Relaxed structures: amorphous Fe42Co26Al20Zr12

A learned potential made each cell by melting and quenching, and DFT then relaxed it at 0 K.

A cell of the glass, with its volume free (20 Al, 26 Co, 42 Fe and 12 Zr atoms), relaxed in r2SCAN:
100
Lattice="11.0637 0 0 0 11.0637 0 0 0 11.0637" pbc="T T T"
Zr 1.42 9.616 0.008
Al 10.172 7.535 0.2
Al 5.878 10.041 0.177
Fe 3.476 2.558 0.339
Co 7.969 0.287 0.404
Co 3.805 8.494 0.518
Co 3.619 0.11 0.644
Al 5.812 1.525 0.92
Fe 2.408 4.739 1.094
Fe 0.116 5.182 1.068
Al 5.9 7.527 1.081
Zr 6.336 4.543 1.237
Fe 1.756 7.225 1.34
Zr 1.014 2.558 1.642
Al 8.705 2.703 1.71
Al 10.102 0.349 1.802
Co 8.868 5.757 1.783
Zr 8.535 8.829 2.239
Co 0.232 9.165 2.409
Co 7.368 0.339 2.631
Co 3.964 3.62 2.588
Fe 2.771 9.286 2.637
Fe 4.001 1.192 2.701
Zr 3.946 6.484 2.738
Fe 10.82 6.902 2.74
Fe 1.397 0.265 3.054
Co 6.865 6.565 3.109
Zr 5.546 9.568 3.101
Fe 6.247 2.468 3.188
Fe 10.27 4.387 3.215
Fe 1.549 5.103 3.218
Co 7.928 4.147 3.547
Co 10.458 2.008 3.706
Fe 2.361 2.387 4.004
Co 1.586 7.408 3.984
Fe 5.602 4.713 4.095
Fe 9.101 6.268 4.132
Fe 10.246 10.752 4.189
Co 8.316 1.657 4.341
Co 5.988 0.681 4.777
Co 1.364 9.627 4.763
Fe 7.996 10.359 4.801
Fe 0.689 3.616 4.922
Fe 7.598 7.968 4.91
Al 4.577 2.658 5.037
Al 3.619 8.236 4.968
Al 10.256 8.368 4.967
Zr 3.461 11.023 5.092
Co 5.443 6.822 5.248
Al 0.809 1.09 5.529
Zr 3.009 5.169 5.531
Fe 7.372 5.476 5.472
Fe 0.245 5.98 5.563
Co 6.991 2.995 5.703
Al 9.41 3.892 5.778
Al 5.909 9.453 5.975
Fe 9.07 6.783 6.526
Fe 1.825 7.921 6.544
Al 9.354 0.926 6.586
Co 10.961 10.155 6.578
Fe 2.705 2.147 6.719
Fe 6.918 0.598 6.897
Al 5.643 4.653 6.992
Fe 8.516 9.369 7.115
Co 0.898 3.737 7.169
Fe 6.577 7.203 7.267
Co 5.047 2.312 7.397
Co 4.097 8.783 7.41
Fe 4.557 0.092 7.503
Co 8.059 4.811 7.681
Fe 4.128 6.456 7.756
Al 2.041 10.337 7.845
Fe 0.703 1.511 8.015
Fe 10.408 5.26 7.975
Fe 1.802 5.836 7.993
Fe 7.306 2.699 8.111
Fe 3.484 3.984 8.174
Zr 11.004 8.017 8.272
Fe 9.737 2.759 8.388
Co 6.409 9.748 8.352
Al 8.484 6.907 8.834
Al 10.436 10.759 8.898
Fe 8.012 0.381 9.082
Fe 3.262 1.483 9.138
Fe 2.639 7.938 9.079
Fe 6.487 5.467 9.386
Co 5.698 0.846 9.536
Al 5.477 7.888 9.514
Fe 3.948 10 9.598
Al 5.313 3.244 9.771
Zr 1.248 3.641 9.77
Al 8.103 9.079 10.115
Co 1.285 1.025 10.329
Fe 1.089 6.362 10.277
Fe 7.666 2.416 10.443
Zr 9.223 4.611 10.394
Zr 3.808 5.796 10.432
Fe 10.039 1.699 10.551
Co 7.696 6.706 11.04
Co 10.001 9.991 11.057

A cell of the glass, with its volume free (20 Al, 26 Co, 42 Fe and 12 Zr atoms), relaxed in r2SCAN:
100
Lattice="11.0535 0 0 0 11.0535 0 0 0 11.0535" pbc="T T T"
Co 7.519 5.527 0.042
Co 6.759 0.503 0.06
Co 0.762 10.475 0.246
Co 2.977 8.283 0.37
Zr 7.693 8.913 0.365
Fe 4.497 1.259 0.524
Fe 1.914 1.598 0.626
Co 0.783 5.801 0.755
Al 5.253 7.181 0.77
Fe 9.773 6.872 1.008
Al 4.971 9.942 1.154
Fe 9.018 0.32 1.266
Zr 5.051 4.254 1.311
Co 9.994 9.212 1.302
Zr 8.132 2.894 1.393
Fe 2.399 3.921 1.441
Fe 0.145 3.244 1.659
Co 2.68 10.66 1.804
Al 1.091 8.293 1.899
Fe 2.876 6.32 2.03
Co 9.593 4.889 2.142
Fe 6.884 10.982 2.391
Fe 5.915 1.972 2.507
Zr 7.399 6.283 2.59
Al 3.4 1.919 2.694
Zr 0.292 0.339 2.763
Co 6.338 8.608 2.812
Zr 3.699 8.572 3.183
Fe 8.575 9.52 3.153
Fe 4.877 6.154 3.36
Fe 10.092 7.654 3.378
Fe 4.706 0.045 3.516
Co 3.307 4.356 3.644
Zr 0.84 5.426 3.573
Fe 1.484 2.774 3.799
Al 8.72 0.882 3.921
Al 10.151 3.119 3.969
Fe 5.649 3.919 3.967
Co 7.844 3.439 4.091
Co 1.277 8.232 4.281
Fe 9.209 5.527 4.382
Fe 6.226 9.882 4.765
Fe 6.469 1.396 4.886
Zr 2.484 0.036 4.95
Fe 2.944 6.574 4.988
Al 8.002 7.986 5.037
Co 4.228 2.305 5.07
Fe 5.49 7.461 5.197
Fe 6.987 5.648 5.351
Zr 10.327 9.737 5.49
Co 3.967 9.197 5.649
Co 4.542 5.04 5.823
Al 10.693 6.851 5.84
Al 2.442 3.841 5.894
Co 0.077 4.157 5.981
Zr 0.309 1.586 6.185
Fe 8.696 2.125 6.18
Fe 6.518 3.487 6.202
Fe 7.945 10.746 6.24
Co 8.868 4.41 6.301
Co 4.984 0.372 6.392
Al 1.73 8.609 6.553
Co 1.627 6.016 6.976
Fe 3.841 7.318 7.131
Fe 8.403 6.685 7.179
Al 2.992 1.598 7.436
Zr 6.011 9.035 7.437
Fe 5.855 5.954 7.525
Al 6.841 1.439 7.782
Fe 4.894 3.244 7.847
Co 3.259 10.178 7.833
Co 10.362 5.245 7.903
Co 9.412 0.574 7.98
Co 1.563 3.631 8.11
Co 11.026 7.746 8.066
Al 8.986 9.025 8.093
Fe 3.368 5.195 8.267
Fe 0.588 10.091 8.4
Al 10.287 2.883 8.513
Zr 7.718 4.236 8.713
Fe 4.777 0.692 9.019
Al 2.371 8.099 9.011
Fe 1.203 1.297 9.231
Co 7.391 10.458 9.16
Fe 0.894 5.919 9.39
Fe 6.903 7.166 9.385
Co 4.591 7.277 9.376
Al 9.325 6.615 9.589
Fe 5.383 5.061 9.838
Fe 8.427 1.738 9.903
Al 3.463 3.003 9.938
Fe 5.24 9.467 9.906
Fe 9.802 10.508 10.089
Fe 6.035 2.648 10.193
Al 2.915 10.568 10.266
Fe 1.064 3.654 10.372
Al 0.174 8.29 10.43
Fe 9.871 4.361 10.728
Al 3.058 5.76 10.701
Fe 10.56 1.671 10.944

A cell of the glass, with its volume free (20 Al, 26 Co, 42 Fe and 12 Zr atoms), relaxed in r2SCAN:
100
Lattice="11.0119 0 0 0 11.0119 0 0 0 11.0119" pbc="T T T"
Fe 0.02 9.825 0.344
Fe 10.564 7.293 0.497
Al 8.688 10.956 0.491
Fe 4.717 8.923 0.632
Al 9.716 2.738 0.777
Fe 3.231 1.806 0.984
Fe 2.02 8.352 1.035
Co 8.728 8.492 0.982
Co 6.694 7.282 1.19
Zr 4.184 6.408 1.268
Fe 5.05 3.997 1.593
Fe 8.615 5.847 1.553
Al 5.869 1.68 1.654
Fe 7.378 3.713 1.733
Co 10.923 4.818 1.656
Fe 6.673 9.894 1.805
Co 0.777 2.547 1.954
Al 2.526 4.095 1.998
Fe 1.733 10.808 2.006
Co 8.051 1.278 2.492
Fe 1.453 6.406 2.499
Al 0.078 8.761 2.637
Zr 4.157 10.704 2.664
Zr 10.536 0.674 2.844
Co 8.81 9.968 2.807
Fe 5.507 8.22 3.236
Al 7.96 7.71 3.277
Co 4.387 2.707 3.379
Zr 9.244 3.519 3.532
Al 2.918 8.116 3.455
Co 2.216 1.743 3.569
Co 3.737 5.367 3.677
Zr 6.386 5.283 3.818
Al 10.337 6.258 3.833
Co 0.84 4.14 3.864
Fe 6.612 2.314 4.055
Al 6.845 10.523 4.333
Zr 1.748 10.462 4.741
Co 0.76 7.999 4.796
Fe 8.889 1.05 5.049
Co 4.419 9.373 5.027
Al 2.906 3.471 5.096
Al 1.857 5.962 5.095
Zr 9.58 9.129 5.104
Fe 4.519 6.933 5.216
Al 4.322 0.991 5.304
Fe 0.443 2.262 5.271
Fe 8.427 6.161 5.427
Fe 6.745 8.083 5.625
Co 7.707 3.763 5.844
Fe 5.308 3.399 5.966
Al 10.047 4.348 6.06
Co 2.597 8.084 6.104
Fe 6.856 1.388 6.331
Co 10.786 6.568 6.527
Co 1.261 4.215 6.594
Fe 3.696 5.224 6.735
Al 10.782 0.284 6.775
Co 2.394 1.781 6.836
Al 5.711 10.201 6.821
Fe 8.337 10.36 7.001
Fe 9.157 2.194 7.194
Zr 6.367 5.856 7.312
Al 8.795 7.665 7.399
Co 0.236 8.833 7.393
Fe 4.519 7.904 7.557
Zr 2.881 10.202 7.59
Fe 4.793 1.445 7.806
Al 1.87 6.657 7.91
Fe 7.001 3.132 8.137
Co 8.765 5.154 8.098
Fe 6.877 8.699 8.319
Fe 0.582 2.166 8.369
Co 4.753 3.706 8.359
Fe 0.017 4.586 8.521
Al 2.424 3.858 8.573
Zr 7.145 0.444 8.988
Fe 10.48 6.882 8.972
Fe 0.741 10.753 8.989
Fe 4.05 5.849 9.175
Co 4.866 9.746 9.19
Fe 9.737 0.792 9.403
Co 9.212 3.058 9.367
Fe 2.995 1.545 9.499
Fe 9.367 9.275 9.463
Fe 1.068 8.5 9.665
Co 3.359 7.99 9.824
Co 8.205 7.076 9.879
Fe 5.716 7.377 9.934
Fe 5.327 2.411 10.21
Zr 6.712 4.869 10.39
Co 0.859 3.434 10.588
Fe 9.731 5.077 10.578
Co 6.948 9.278 10.587
Fe 3.614 3.964 10.703
Zr 1.582 5.879 10.675
Al 2.716 10.305 10.657
Fe 5.071 0.203 10.946
Fe 7.572 2.182 10.905
Al 0.84 1.122 11.01

A cell of the glass, with its volume free (20 Al, 26 Co, 42 Fe and 12 Zr atoms), relaxed in r2SCAN:
100
Lattice="11.042 0 0 0 11.042 0 0 0 11.042" pbc="T T T"
Fe 8.425 6.424 0.01
Zr 3.282 7.256 0.068
Fe 4.07 4.298 0.535
Co 8.74 11.003 0.57
Zr 4.318 1.263 0.773
Zr 10.681 4.944 0.846
Fe 2.74 9.725 1.023
Al 8.024 4.003 1.066
Co 5.092 9.163 1.067
Al 7.438 8.468 1.299
Fe 0.244 9.889 1.357
Co 5.967 3.07 1.481
Fe 9.839 7.813 1.615
Al 10.555 1.49 1.78
Zr 5.723 6.053 1.787
Fe 1.303 7.608 1.919
Co 6.508 10.984 1.888
Al 1.973 3.24 2.032
Fe 1.928 0.631 2.236
Fe 2.673 5.618 2.256
Fe 7.987 1.785 2.356
Fe 8.4 5.987 2.428
Fe 3.831 7.944 2.695
Co 4.281 3.851 2.836
Al 8.939 10.106 2.76
Co 9.613 3.604 3.129
Co 10.657 6.158 3.238
Al 4.262 10.595 3.163
Fe 6.196 8.961 3.417
Fe 2.057 9.361 3.373
Al 5.681 1.865 3.596
Fe 7.1 4.02 3.558
Fe 10.862 8.577 3.661
Fe 3.261 1.979 3.764
Co 0.289 10.858 3.814
Fe 8.464 7.843 3.884
Co 9.492 1.065 3.957
Co 4.108 6.061 4.069
Al 0.756 2.2 4.315
Al 1.786 6.922 4.302
Fe 7.259 0.181 4.418
Fe 2.419 4.293 4.697
Fe 8.74 5.37 4.73
Al 6.384 6.569 4.729
Fe 2.481 0.022 4.943
Fe 11.026 4.549 4.895
Fe 4.915 4.083 5.058
Zr 4.085 8.55 5.445
Fe 10.557 7.007 5.54
Fe 5.009 0.1 5.702
Zr 8.947 2.541 5.708
Co 6.796 9.124 5.654
Zr 9.414 9.78 5.672
Fe 1.08 9.212 5.834
Fe 6.068 2.262 6.102
Co 6.959 4.538 6.133
Fe 0.485 0.633 6.309
Co 8.252 7.202 6.313
Zr 3.097 2.182 6.423
Fe 4.373 5.893 6.621
Co 0.45 3.027 6.736
Al 7.319 0.308 6.928
Al 1.917 7.195 6.913
Co 0.497 5.385 7.1
Al 9.222 5.02 7.167
Co 6.088 7.343 7.266
Co 2.622 4.523 7.413
Al 3.074 10.485 7.448
Fe 10.319 7.995 7.643
Co 5.012 3.676 7.692
Fe 5.547 9.6 7.836
Co 7.888 9.111 7.929
Co 10.324 10.522 7.992
Fe 7.478 2.723 8.205
Fe 6.721 5.213 8.286
Fe 3.821 7.898 8.295
Fe 9.91 2.02 8.37
Fe 1.319 1.416 8.456
Zr 5.207 1.087 8.736
Co 8.342 6.814 8.703
Al 0.502 3.889 9.085
Co 1.836 6.22 9.095
Fe 8.352 0.324 9.161
Al 4.249 5.463 9.197
Fe 10.504 6.207 9.213
Zr 1.342 9.104 9.22
Al 3.152 2.97 9.484
Al 8.729 4.34 9.643
Zr 6.151 7.682 9.876
Co 4.161 9.754 9.883
Fe 5.792 3.581 10.055
Zr 9.305 8.909 10.128
Fe 2.436 0.323 10.26
Al 10.816 0.342 10.271
Fe 6.55 10.294 10.541
Co 9.591 2.396 10.789
Al 7.187 1.693 10.902
Fe 1.105 2.342 10.947
Co 1.983 4.751 10.945
Co 0.416 7.419 10.925
